Relaxed surfaces of Cd7PbF6Cl12 (P312)

Miller indices refer to the conventional cell with roughly a = 6.7 Å, c = 15.2 Å. A slab's termination, or an adsorbate's site, needn't be the most stable one. Unless it was free, the lattice is the bulk crystal's, which may come from another functional.

A (0001) slab (7 Cd, 12 Cl, 6 F and 1 Pb atoms), relaxed in r2SCAN with the first 6 atoms held:
26
Lattice="6.6654 0 0 -3.3327 5.7724 0 0 0 26.4899" pbc="T T F"
Cl 3.333 1.924 13.349
Cl 0 0 13.365
Cl 0 3.848 13.35
Cd 4.442 0.001 14.747
Cd 1.113 1.925 14.747
Cd 4.443 3.846 14.747
Cl -0.952 1.864 7.21
Cl 2.194 4.016 7.21
Cl -1.242 5.664 7.21
Pb 0 0 8.678
Cd 0 3.848 8.676
Cl 0.957 1.865 10.143
Cl -2.196 4.011 10.143
Cl 1.239 5.669 10.143
F -1.111 1.927 15.579
F 2.219 3.846 15.579
F -1.108 5.771 15.579
F 4.444 0.001 17.05
F 1.112 1.924 17.05
F 4.443 3.848 17.05
Cd 2.223 0 17.881
Cd -1.111 1.925 17.881
Cd 2.221 3.847 17.881
Cl 0 0 19.272
Cl 3.333 1.924 19.274
Cl 0 3.848 19.273

A (0001) slab (14 Cd, 24 Cl, 12 F and 2 Pb atoms), relaxed in r2SCAN with the first 29 atoms held:
52
Lattice="6.6654 0 0 -3.3327 5.7724 0 0 0 41.768" pbc="T T F"
Cl 3.333 1.924 13.349
Cl 0 0 13.365
Cl 0 3.848 13.35
Cd 4.442 0.001 14.747
Cd 1.113 1.925 14.747
Cd 4.443 3.846 14.747
F 2.224 -0.001 15.579
F -1.112 1.926 15.579
F 2.22 3.847 15.579
F 4.441 -0.001 17.05
F 1.112 1.926 17.05
F -2.22 3.847 17.05
Cd 2.223 0.001 17.882
Cd 5.553 1.925 17.882
Cd 2.222 3.846 17.882
Cl 0 0 19.264
Cl 3.333 1.924 19.28
Cl 0 3.848 19.279
Cl -0.958 1.865 22.488
Cl 2.196 4.011 22.488
Cl -1.239 5.669 22.488
Pb 0 0 23.954
Cd 0 3.848 23.954
Cl 0.958 1.865 25.419
Cl -2.196 4.011 25.419
Cl 1.239 5.669 25.419
Cl 0 0 28.643
Cl 3.333 1.924 28.627
Cl 0 3.848 28.628
Cl -0.952 1.864 7.21
Cl 2.194 4.016 7.21
Cl -1.242 5.664 7.21
Pb 0 0 8.678
Cd 0 3.848 8.676
Cl 0.957 1.865 10.143
Cl -2.196 4.011 10.143
Cl 1.239 5.669 10.143
Cd 4.442 0.001 30.025
Cd 1.113 1.925 30.025
Cd 4.443 3.846 30.025
F -1.111 1.927 30.857
F 2.219 3.846 30.857
F -1.108 5.771 30.857
F 4.444 0.001 32.328
F 1.112 1.924 32.328
F 4.443 3.848 32.328
Cd 2.223 0 33.159
Cd -1.111 1.925 33.159
Cd 2.221 3.847 33.159
Cl 0 0 34.55
Cl 3.333 1.924 34.552
Cl 0 3.848 34.551
